Relaxed structures from a DFT study of AlH adsorbed on Ni(111)

They can include metastable forms and reference structures, such as a clean host or a free molecule. Learned potentials proposed many of the starting structures, and made any amorphous part.

A slab (AlHNi64, net moment 38.6 μB), relaxed in rev-vdW-DF2 with the first 32 atoms held:
66
Lattice="9.8909 0 0 -4.9455 8.5658 0 0 0 22.5" pbc="T T F"
Ni 0 0 6
Ni 2.473 0 6
Ni 4.946 0 6
Ni 7.418 0 6
Ni -1.236 2.141 6
Ni 1.236 2.141 6
Ni 3.709 2.141 6
Ni 6.182 2.141 6
Ni -2.473 4.283 6
Ni 0 4.283 6
Ni 2.473 4.283 6
Ni 4.946 4.283 6
Ni -3.709 6.424 6
Ni -1.236 6.424 6
Ni 1.236 6.424 6
Ni 3.709 6.424 6
Ni 0 1.428 8.019
Ni 2.473 1.428 8.019
Ni 4.946 1.428 8.019
Ni 7.418 1.428 8.019
Ni -1.236 3.569 8.019
Ni 1.236 3.569 8.019
Ni 3.709 3.569 8.019
Ni 6.182 3.569 8.019
Ni -2.473 5.71 8.019
Ni 0 5.71 8.019
Ni 2.473 5.71 8.019
Ni 4.946 5.71 8.019
Ni -3.709 7.852 8.019
Ni -1.236 7.852 8.019
Ni 1.236 7.852 8.019
Ni 3.709 7.852 8.019
Ni 1.245 0.713 10.024
Ni 3.714 0.709 10.036
Ni 6.183 0.713 10.024
Ni 8.659 0.711 10.025
Ni 0.002 2.849 10.039
Ni 7.426 2.849 10.039
Ni 2.475 2.854 10.037
Ni 4.952 2.853 10.036
Ni -1.231 4.994 10.034
Ni 1.243 4.998 10.039
Ni 3.714 4.99 10.024
Ni 6.186 4.997 10.038
Ni -2.471 7.134 10.038
Ni 0.009 7.135 10.039
Ni 2.477 7.135 10.025
Ni 4.951 7.135 10.025
Ni 0.023 0.007 12.033
Ni 4.95 0 12.032
Ni 7.407 0.006 12.032
Ni 1.243 2.137 12.033
Ni 3.714 2.139 12.034
Ni 6.185 2.137 12.032
Ni -2.467 4.28 12.032
Ni 0.005 4.28 12.033
Ni 2.48 4.279 12.033
Ni 4.949 4.279 12.032
Ni -1.231 6.421 12.032
Ni 3.715 6.401 12.033
Ni -2.467 8.565 12.032
Ni -1.231 2.132 12.052
Ni -3.709 6.424 12.052
Ni 1.247 6.424 12.052
Al 3.716 7.848 13.9
H 3.717 7.847 15.488

A slab (AlHNi64, net moment 38.5 μB), relaxed in rev-vdW-DF2 with the first 32 atoms held:
66
Lattice="9.8909 0 0 -4.9455 8.5658 0 0 0 22.5" pbc="T T F"
Ni 0 0 6
Ni 2.473 0 6
Ni 4.946 0 6
Ni 7.418 0 6
Ni -1.236 2.141 6
Ni 1.236 2.141 6
Ni 3.709 2.141 6
Ni 6.182 2.141 6
Ni -2.473 4.283 6
Ni 0 4.283 6
Ni 2.473 4.283 6
Ni 4.946 4.283 6
Ni -3.709 6.424 6
Ni -1.236 6.424 6
Ni 1.236 6.424 6
Ni 3.709 6.424 6
Ni 0 1.428 8.019
Ni 2.473 1.428 8.019
Ni 4.946 1.428 8.019
Ni 7.418 1.428 8.019
Ni -1.236 3.569 8.019
Ni 1.236 3.569 8.019
Ni 3.709 3.569 8.019
Ni 6.182 3.569 8.019
Ni -2.473 5.71 8.019
Ni 0 5.71 8.019
Ni 2.473 5.71 8.019
Ni 4.946 5.71 8.019
Ni -3.709 7.852 8.019
Ni -1.236 7.852 8.019
Ni 1.236 7.852 8.019
Ni 3.709 7.852 8.019
Ni 1.245 0.709 10.03
Ni 3.711 0.71 10.042
Ni 6.189 0.71 10.041
Ni 8.655 0.709 10.029
Ni 0.005 2.849 10.034
Ni 2.477 2.853 10.037
Ni 4.95 2.856 10.042
Ni 7.423 2.852 10.036
Ni -1.233 4.995 10.033
Ni 1.244 4.995 10.034
Ni 3.717 4.992 10.03
Ni 6.184 4.992 10.029
Ni -2.468 7.139 10.029
Ni 0.005 7.135 10.036
Ni 2.477 7.14 10.029
Ni 4.95 7.135 10.02
Ni 0.005 0.023 12.03
Ni -1.232 2.139 12.034
Ni 1.242 2.139 12.034
Ni 3.713 2.139 12.037
Ni 6.186 2.139 12.036
Ni -2.467 4.279 12.033
Ni 0.005 4.28 12.031
Ni 2.477 4.279 12.034
Ni 4.95 4.285 12.05
Ni -3.682 6.409 12.032
Ni -1.23 6.421 12.033
Ni 1.24 6.422 12.034
Ni 3.692 6.408 12.03
Ni -2.472 8.561 12.05
Ni 0.005 8.563 12.036
Ni 2.481 8.561 12.049
Al 4.948 7.136 13.892
H 4.938 7.141 15.481

A slab (AlHNi64, net moment 38.5 μB), relaxed in rev-vdW-DF2 with the first 32 atoms held:
66
Lattice="9.8909 0 0 -4.9455 8.5658 0 0 0 22.5" pbc="T T F"
Ni 0 0 6
Ni 2.473 0 6
Ni 4.946 0 6
Ni 7.418 0 6
Ni -1.236 2.141 6
Ni 1.236 2.141 6
Ni 3.709 2.141 6
Ni 6.182 2.141 6
Ni -2.473 4.283 6
Ni 0 4.283 6
Ni 2.473 4.283 6
Ni 4.946 4.283 6
Ni -3.709 6.424 6
Ni -1.236 6.424 6
Ni 1.236 6.424 6
Ni 3.709 6.424 6
Ni 0 1.428 8.019
Ni 2.473 1.428 8.019
Ni 4.946 1.428 8.019
Ni 7.418 1.428 8.019
Ni -1.236 3.569 8.019
Ni 1.236 3.569 8.019
Ni 3.709 3.569 8.019
Ni 6.182 3.569 8.019
Ni -2.473 5.71 8.019
Ni 0 5.71 8.019
Ni 2.473 5.71 8.019
Ni 4.946 5.71 8.019
Ni -3.709 7.852 8.019
Ni -1.236 7.852 8.019
Ni 1.236 7.852 8.019
Ni 3.709 7.852 8.019
Ni 1.244 0.712 10.034
Ni 3.718 0.709 10.03
Ni 6.184 0.709 10.029
Ni 8.658 0.712 10.033
Ni 0.005 2.852 10.036
Ni 2.477 2.857 10.029
Ni 4.95 2.853 10.02
Ni 7.423 2.856 10.029
Ni -1.235 4.992 10.042
Ni 1.244 4.992 10.041
Ni 3.71 4.992 10.029
Ni 6.19 4.992 10.03
Ni -2.468 7.136 10.037
Ni 0.004 7.139 10.042
Ni 2.478 7.135 10.036
Ni 4.95 7.132 10.034
Ni 4.95 0.002 12.05
Ni -1.23 2.138 12.033
Ni 1.24 2.139 12.034
Ni 3.692 2.125 12.031
Ni 6.209 2.126 12.032
Ni 0.005 4.28 12.036
Ni 2.481 4.278 12.048
Ni 4.951 4.306 12.031
Ni 7.419 4.278 12.05
Ni -3.703 6.422 12.034
Ni -1.232 6.422 12.037
Ni 1.241 6.422 12.036
Ni 3.713 6.422 12.034
Ni -4.94 8.563 12.03
Ni -2.468 8.561 12.034
Ni 2.479 8.562 12.033
Al 4.948 2.853 13.892
H 4.948 2.853 15.481
